Relaxed structures from a DFT study of iPr-amd adsorbed on Ni/Si-terminated NiSi(010) (axes b < a < c)

They can include metastable forms and reference structures, such as a clean host or a free molecule. Learned potentials proposed many of the starting structures, and made any amorphous part.

A slab (C8H17N2Ni60Si60), relaxed in rev-vdW-DF2 with the first 48 atoms held:
147
Lattice="15.2252 0 0 -4.7476 11.3801 0 0 0 25" pbc="T T F"
Ni 6.304 1.151 6
Ni 13.917 1.151 6
Ni 0.941 2.584 6
Ni 8.554 2.584 6
Si 3.21 2.788 6
Si 10.822 2.788 6
Si -1.292 3.429 6
Si 6.32 3.429 6
Ni 2.184 4.944 6
Ni 9.797 4.944 6
Ni 4.434 6.378 6
Ni 12.046 6.378 6
Si -0.91 6.582 6
Si 6.702 6.582 6
Si 2.2 7.222 6
Si 9.813 7.222 6
Ni -1.936 8.738 6
Ni 5.677 8.738 6
Ni 0.314 10.171 6
Ni 7.926 10.171 6
Si 2.582 10.375 6
Si 10.195 10.375 6
Si -1.92 11.015 6
Si 5.693 11.015 6
Si 4.785 0.365 7.682
Si 12.397 0.365 7.682
Si 0.283 1.005 7.682
Si 7.895 1.005 7.682
Ni 2.552 1.209 7.682
Ni 10.164 1.209 7.682
Ni 4.801 2.643 7.682
Ni 12.414 2.643 7.682
Si 0.665 4.158 7.682
Si 8.277 4.158 7.682
Si 3.775 4.798 7.682
Si 11.388 4.798 7.682
Ni -1.569 5.003 7.682
Ni 6.044 5.003 7.682
Ni 0.681 6.436 7.682
Ni 8.294 6.436 7.682
Si 4.157 7.952 7.682
Si 11.77 7.952 7.682
Si -0.345 8.592 7.682
Si 7.268 8.592 7.682
Ni 1.924 8.796 7.682
Ni 9.537 8.796 7.682
Ni -3.439 10.229 7.682
Ni 4.174 10.229 7.682
Si 10.78 2.815 9.308
Si -1.251 3.384 9.315
Si -0.947 6.602 9.323
Si 2.234 7.189 9.317
Ni 5.678 8.708 9.343
Si 2.542 10.405 9.309
Si 5.715 10.981 9.31
Ni 13.938 1.11 9.396
Ni 6.278 1.163 9.352
Ni 0.961 2.556 9.359
Ni 8.518 2.597 9.352
Si 3.226 2.771 9.374
Si 6.292 3.44 9.376
Ni 2.196 4.918 9.351
Ni 9.767 4.96 9.377
Ni 4.449 6.354 9.362
Ni 12.012 6.395 9.394
Si 6.727 6.554 9.396
Si 9.768 7.238 9.393
Ni -1.958 8.747 9.368
Ni 7.936 10.142 9.372
Ni 0.289 10.178 9.359
Si 10.208 10.344 9.384
Si -1.942 11.02 9.373
Ni 10.154 1.212 10.926
Ni 12.407 2.638 10.931
Ni -1.538 4.969 10.945
Ni 0.679 6.434 10.933
Ni 1.949 8.786 10.941
Ni 4.152 10.243 10.918
Si 12.319 0.383 10.984
Si 7.9 0.996 11.011
Si 0.66 4.167 11.01
Si 11.424 4.738 10.984
Si 4.134 7.966 11.006
Si -0.303 8.563 11.003
Si 4.835 0.381 11.075
Si 0.321 0.988 11.092
Ni 2.585 1.19 11.084
Ni 4.779 2.659 11.097
Si 8.266 4.17 11.07
Si 3.766 4.809 11.08
Ni 6.043 4.977 11.102
Si 11.754 7.992 11.073
Si 7.238 8.598 11.064
Ni 9.526 8.773 11.139
Ni -3.465 10.248 11.126
Ni 8.255 6.47 11.178
Ni 13.832 1.115 12.493
Ni 9.841 4.88 12.525
Ni 12.089 6.296 12.466
Ni 7.744 10.215 12.543
Ni 6.358 1.073 12.614
Ni 8.603 2.52 12.565
Ni 0.868 2.603 12.577
Si -1.282 3.4 12.637
Ni 2.098 4.976 12.585
Ni 4.314 6.412 12.595
Si -0.876 6.584 12.641
Ni -1.887 8.643 12.557
Ni 5.559 8.802 12.569
Ni 0.408 10.081 12.559
Si -1.722 10.879 12.597
Si 10.869 2.816 12.675
Si 3.104 2.904 12.696
Si 6.443 3.328 12.701
Si 6.529 6.716 12.674
Si 9.957 7.175 12.737
Si 2.179 7.266 12.667
Si 10.003 10.348 12.732
Si 2.672 10.402 12.677
Si 5.626 11.101 12.693
H 0.934 0.336 14.276
H 9.252 5.669 14.454
N 9.794 7.642 14.528
N 10.479 9.905 14.47
C 10.168 8.78 15.142
C -4.157 11.119 15.144
H 13.908 0.786 15.183
C 9.431 6.393 15.288
H 7.34 6.99 15.413
H 11.513 5.813 15.511
H -2.281 10.069 15.546
C 14.776 0.623 15.84
H 2.454 0.409 15.973
H 0.003 1.606 16.044
C 8.089 6.458 16.019
C -2.898 10.869 15.982
C 10.576 5.767 16.086
H 7.726 5.43 16.173
H 10.341 4.705 16.252
C 10.291 8.782 16.642
H 14.418 0.214 16.796
H 11.303 8.462 16.932
H 8.137 6.937 17.006
H -3.111 10.627 17.031
H 10.734 6.231 17.068
H 9.579 8.095 17.097
H 10.115 9.775 17.054

A slab (C8H17N2Ni60Si60), relaxed in rev-vdW-DF2 with the first 48 atoms held:
147
Lattice="15.2252 0 0 -4.7476 11.3801 0 0 0 25" pbc="T T F"
Ni 6.304 1.151 6
Ni 13.917 1.151 6
Ni 0.941 2.584 6
Ni 8.554 2.584 6
Si 3.21 2.788 6
Si 10.822 2.788 6
Si -1.292 3.429 6
Si 6.32 3.429 6
Ni 2.184 4.944 6
Ni 9.797 4.944 6
Ni 4.434 6.378 6
Ni 12.046 6.378 6
Si -0.91 6.582 6
Si 6.702 6.582 6
Si 2.2 7.222 6
Si 9.813 7.222 6
Ni -1.936 8.738 6
Ni 5.677 8.738 6
Ni 0.314 10.171 6
Ni 7.926 10.171 6
Si 2.582 10.375 6
Si 10.195 10.375 6
Si -1.92 11.015 6
Si 5.693 11.015 6
Si 4.785 0.365 7.682
Si 12.397 0.365 7.682
Si 0.283 1.005 7.682
Si 7.895 1.005 7.682
Ni 2.552 1.209 7.682
Ni 10.164 1.209 7.682
Ni 4.801 2.643 7.682
Ni 12.414 2.643 7.682
Si 0.665 4.158 7.682
Si 8.277 4.158 7.682
Si 3.775 4.798 7.682
Si 11.388 4.798 7.682
Ni -1.569 5.003 7.682
Ni 6.044 5.003 7.682
Ni 0.681 6.436 7.682
Ni 8.294 6.436 7.682
Si 4.157 7.952 7.682
Si 11.77 7.952 7.682
Si -0.345 8.592 7.682
Si 7.268 8.592 7.682
Ni 1.924 8.796 7.682
Ni 9.537 8.796 7.682
Ni -3.439 10.229 7.682
Ni 4.174 10.229 7.682
Si 3.158 2.824 9.307
Si 6.369 3.384 9.3
Ni 9.805 4.901 9.341
Si 6.649 6.625 9.291
Si 9.853 7.17 9.286
Si 10.135 10.426 9.286
Si -1.861 10.964 9.298
Ni 6.326 1.116 9.355
Ni 13.877 1.178 9.373
Ni 0.893 2.608 9.394
Ni 8.579 2.552 9.367
Si 10.86 2.745 9.414
Si -1.352 3.455 9.411
Ni 2.15 4.958 9.372
Ni 12.064 6.335 9.375
Ni 4.399 6.39 9.357
Si -0.892 6.536 9.391
Si 2.172 7.233 9.379
Ni -1.905 8.688 9.395
Ni 5.641 8.759 9.352
Ni 0.342 10.136 9.365
Ni 7.877 10.196 9.361
Si 2.608 10.348 9.385
Si 5.655 11.042 9.395
Ni 2.574 1.184 10.904
Ni 4.798 2.645 10.893
Ni 6.066 4.993 10.893
Ni 8.276 6.451 10.87
Ni 9.53 8.798 10.862
Ni -3.446 10.232 10.87
Si 4.77 0.384 10.993
Si 0.31 0.952 10.982
Si 8.246 4.177 10.993
Si 3.815 4.764 10.99
Si 11.687 7.976 10.96
Si 7.276 8.562 10.986
Si 12.414 0.386 11.1
Si 7.89 1.026 11.101
Si 0.642 4.183 11.099
Si 11.348 4.815 11.082
Ni 0.653 6.445 11.134
Si 4.215 7.96 11.09
Si -0.31 8.571 11.108
Ni 1.958 8.767 11.112
Ni 4.148 10.241 11.126
Ni 10.174 1.183 11.157
Ni 12.371 2.682 11.222
Ni -1.584 4.964 11.187
Ni 1.004 2.484 12.491
Ni 11.836 6.452 12.543
Ni -2.057 8.741 12.479
Ni 8.022 10.054 12.537
Ni 14.002 1.069 12.571
Ni 6.185 1.215 12.576
Ni 8.399 2.651 12.604
Si 3.281 2.763 12.636
Ni 2.25 4.819 12.562
Ni 9.634 5.063 12.569
Ni 4.563 6.253 12.556
Si 2.422 7.047 12.595
Ni 5.764 8.61 12.616
Ni 0.209 10.212 12.568
Si -1.941 11.032 12.624
Si 10.607 2.978 12.685
Si 6.263 3.518 12.661
Si -1.128 6.59 12.713
Si 6.844 6.561 12.675
Si 9.723 7.372 12.682
Si 10.297 10.362 12.651
Si 2.437 10.514 12.69
Si 5.85 10.854 12.682
Si -1.133 3.37 12.813
H 0.394 7.928 14.227
H 13.267 0.973 14.403
N -0.671 6.2 14.456
N -1.281 3.899 14.612
H 11.897 2.033 14.87
H 0.44 1.73 15.025
C -0.02 7.397 15.107
H -1.882 8.532 15.132
C 12.875 1.648 15.199
C -1.027 5.111 15.162
H 1.793 6.255 15.504
C 13.835 2.757 15.597
C -0.981 8.403 15.752
H -0.479 9.381 15.807
C 0.003 2.208 15.917
C 1.191 7.047 15.975
H 12.717 0.994 16.071
H 1.828 7.941 16.056
H 0.691 3.002 16.242
H 13.405 3.171 16.513
H -0.063 1.451 16.714
C -1.211 5.273 16.655
H -1.293 8.134 16.772
H 12.985 4.986 16.918
H -1.084 6.308 16.954
H 0.93 6.736 16.995
H -0.521 4.653 17.243

A slab (C8H17N2Ni60Si60), relaxed in rev-vdW-DF2 with the first 48 atoms held:
147
Lattice="15.2252 0 0 -4.7476 11.3801 0 0 0 25" pbc="T T F"
Ni 6.304 1.151 6
Ni 13.917 1.151 6
Ni 0.941 2.584 6
Ni 8.554 2.584 6
Si 3.21 2.788 6
Si 10.822 2.788 6
Si -1.292 3.429 6
Si 6.32 3.429 6
Ni 2.184 4.944 6
Ni 9.797 4.944 6
Ni 4.434 6.378 6
Ni 12.046 6.378 6
Si -0.91 6.582 6
Si 6.702 6.582 6
Si 2.2 7.222 6
Si 9.813 7.222 6
Ni -1.936 8.738 6
Ni 5.677 8.738 6
Ni 0.314 10.171 6
Ni 7.926 10.171 6
Si 2.582 10.375 6
Si 10.195 10.375 6
Si -1.92 11.015 6
Si 5.693 11.015 6
Si 4.785 0.365 7.682
Si 12.397 0.365 7.682
Si 0.283 1.005 7.682
Si 7.895 1.005 7.682
Ni 2.552 1.209 7.682
Ni 10.164 1.209 7.682
Ni 4.801 2.643 7.682
Ni 12.414 2.643 7.682
Si 0.665 4.158 7.682
Si 8.277 4.158 7.682
Si 3.775 4.798 7.682
Si 11.388 4.798 7.682
Ni -1.569 5.003 7.682
Ni 6.044 5.003 7.682
Ni 0.681 6.436 7.682
Ni 8.294 6.436 7.682
Si 4.157 7.952 7.682
Si 11.77 7.952 7.682
Si -0.345 8.592 7.682
Si 7.268 8.592 7.682
Ni 1.924 8.796 7.682
Ni 9.537 8.796 7.682
Ni -3.439 10.229 7.682
Ni 4.174 10.229 7.682
Ni 6.324 1.117 9.347
Ni 0.899 2.593 9.341
Si 3.158 2.829 9.285
Si 6.38 3.389 9.291
Si 6.651 6.626 9.307
Si 9.852 7.167 9.299
Ni 7.885 10.188 9.349
Si 10.14 10.428 9.29
Si -1.873 10.95 9.29
Ni 13.878 1.176 9.362
Ni 8.58 2.558 9.36
Si 10.853 2.754 9.396
Si -1.333 3.465 9.412
Ni 9.821 4.904 9.37
Ni 2.143 4.959 9.379
Ni 12.074 6.343 9.37
Ni 4.386 6.404 9.402
Si -0.877 6.522 9.412
Si 2.152 7.236 9.393
Ni -1.909 8.682 9.393
Ni 5.636 8.756 9.365
Ni 0.336 10.13 9.369
Si 2.599 10.346 9.382
Si 5.659 11.033 9.385
Ni 2.555 1.193 10.85
Ni 4.811 2.646 10.857
Ni 6.065 4.991 10.903
Ni 8.274 6.455 10.915
Ni 9.532 8.796 10.867
Ni -3.462 10.246 10.885
Si 4.741 0.392 10.971
Si 0.296 0.972 10.988
Si 8.252 4.179 11.002
Si 3.814 4.721 10.967
Si 11.714 7.976 10.979
Si 7.283 8.582 10.99
Si 12.417 0.358 11.097
Si 7.887 1.062 11.09
Ni 10.176 1.179 11.124
Ni 12.396 2.646 11.147
Si 0.69 4.123 11.087
Si 11.426 4.816 11.095
Si 4.131 7.983 11.114
Si -0.329 8.577 11.107
Ni 1.929 8.764 11.141
Ni 4.134 10.259 11.121
Ni -1.516 4.967 11.224
Ni 0.645 6.422 11.191
Ni 9.708 5.026 12.53
Ni 4.454 6.258 12.489
Ni -2.059 8.814 12.502
Ni 13.994 0.996 12.604
Ni 6.139 1.259 12.56
Ni 1.074 2.425 12.56
Ni 8.431 2.647 12.606
Ni 2.285 4.726 12.553
Ni 11.966 6.463 12.57
Si 6.729 6.578 12.627
Si 9.8 7.327 12.637
Ni 5.726 8.642 12.573
Ni 7.998 10.057 12.574
Ni 0.165 10.239 12.563
Si 2.376 10.573 12.594
Si -1.966 11.122 12.641
Si 3.372 2.681 12.676
Si 10.661 2.928 12.668
Si -1.082 3.225 12.684
Si 6.303 3.536 12.681
Si 2.234 6.994 12.718
Si 10.284 10.315 12.662
Si 5.843 10.886 12.695
Si -0.982 6.749 12.816
H 3.462 8.607 14.229
H 11.925 5.732 14.403
N 1.812 7.425 14.461
N -0.439 6.65 14.614
H 13.097 4.458 14.872
H -2.748 8.186 15.017
H 4.225 6.387 15.139
C 2.96 8.161 15.11
C 12.631 5.399 15.199
C 0.749 6.996 15.166
H 1.694 9.894 15.499
C -1.571 6.451 15.597
C 4.027 7.274 15.761
H 4.966 7.846 15.824
C -2.235 7.795 15.911
C 2.527 9.351 15.971
H 3.375 10.049 16.046
H 11.99 5.19 16.07
H -1.5 8.549 16.231
H -1.126 6.06 16.516
C 0.917 6.84 16.661
H -2.983 7.67 16.709
H 3.775 6.939 16.777
H 0.71 5.794 16.933
H 1.938 7.049 16.963
H 2.237 9.076 16.994
H 0.243 7.485 17.239
